Relaxed structures: InAs0.5625P0.4375/In0.9375Ga0.0625As0.4375P0.5625 on InP(001)

Each layer is strained to the substrate's lattice, and an alloy is one quasirandom cell.

A superlattice of the two layers (As25GaIn47P23), relaxed in r2SCAN:
96
Lattice="8.3226 0 0 0 8.3226 0 0 0 36.3749" pbc="T T T"
In 4.197 0.001 0.729
In 4.162 4.157 0.715
In 8.321 4.204 0.764
In 8.281 8.277 0.778
As 2.097 4.175 2.307
As 6.225 4.173 2.296
As 2.094 8.309 2.287
P 6.223 8.305 2.271
In 6.238 2.031 3.775
In 2.079 2.076 3.845
In 6.196 6.286 3.823
In 2.129 6.248 3.89
As 4.184 2.074 5.38
As 8.295 2.072 5.378
As 8.3 6.25 5.373
P 4.188 6.251 5.377
In 4.21 4.209 6.891
In 8.271 4.163 6.94
In 4.205 8.277 6.902
In 8.276 8.32 6.951
As 2.095 4.178 8.437
P 6.224 4.178 8.442
As 2.095 8.307 8.435
P 6.224 8.308 8.442
In 6.198 2.08 9.889
In 6.238 6.244 9.937
In 2.129 2.074 9.979
In 2.08 6.25 10.026
P 8.293 6.257 11.449
P 4.192 2.067 11.453
As 8.297 2.068 11.453
P 4.187 6.255 11.451
In 4.175 4.162 12.893
In 8.312 4.21 12.942
In 4.21 8.32 12.947
In 8.271 8.275 12.996
As 2.098 4.178 14.467
As 6.227 4.175 14.492
As 2.095 8.307 14.488
P 6.224 8.305 14.508
In 6.239 2.046 15.991
In 2.082 2.091 16.023
In 6.196 6.273 16.04
In 2.129 6.233 16.072
As 4.17 2.095 17.576
As 8.313 2.098 17.573
P 4.172 6.227 17.579
As 8.315 6.227 17.575
In 0 0.003 19.113
In 4.169 4.206 19.129
In 4.162 8.278 19.065
In 8.317 4.162 19.178
P 2.097 4.176 20.623
P 6.227 4.168 20.636
As 2.098 8.316 20.646
As 6.227 0 20.657
In 2.13 2.132 22.138
In 6.198 2.135 22.162
In 2.083 6.199 22.168
In 6.242 6.194 22.164
P 4.165 6.223 23.628
P 8.322 6.219 23.626
As 0.017 2.105 23.676
P 4.149 2.108 23.676
In 4.144 4.189 25.148
In 4.177 8.305 25.09
In 8.31 8.256 25.139
In 0.025 4.232 25.197
P 6.231 4.177 26.592
P 6.228 8.305 26.592
P 2.101 4.277 26.683
As 2.1 8.209 26.69
In 6.24 2.086 28.025
In 2.083 2.131 28.069
Ga 2.135 6.184 28.112
In 6.196 6.233 28.077
As 0.093 6.207 29.503
P 4.069 6.205 29.505
As 4.173 2.105 29.605
As 8.311 2.11 29.602
In 4.134 8.245 31.02
In 4.144 4.229 31.125
In 0.018 8.292 31.068
In 0.01 4.189 31.174
P 2.094 4.183 32.645
P 6.223 4.2 32.606
As 2.094 8.304 32.628
As 6.222 8.285 32.582
In 2.126 2.115 34.12
In 6.195 2.117 34.071
In 2.081 6.211 34.179
In 6.237 6.206 34.159
P 4.176 2.082 35.619
As 8.307 2.08 35.619
P 4.167 6.239 35.637
P 8.313 6.239 35.633
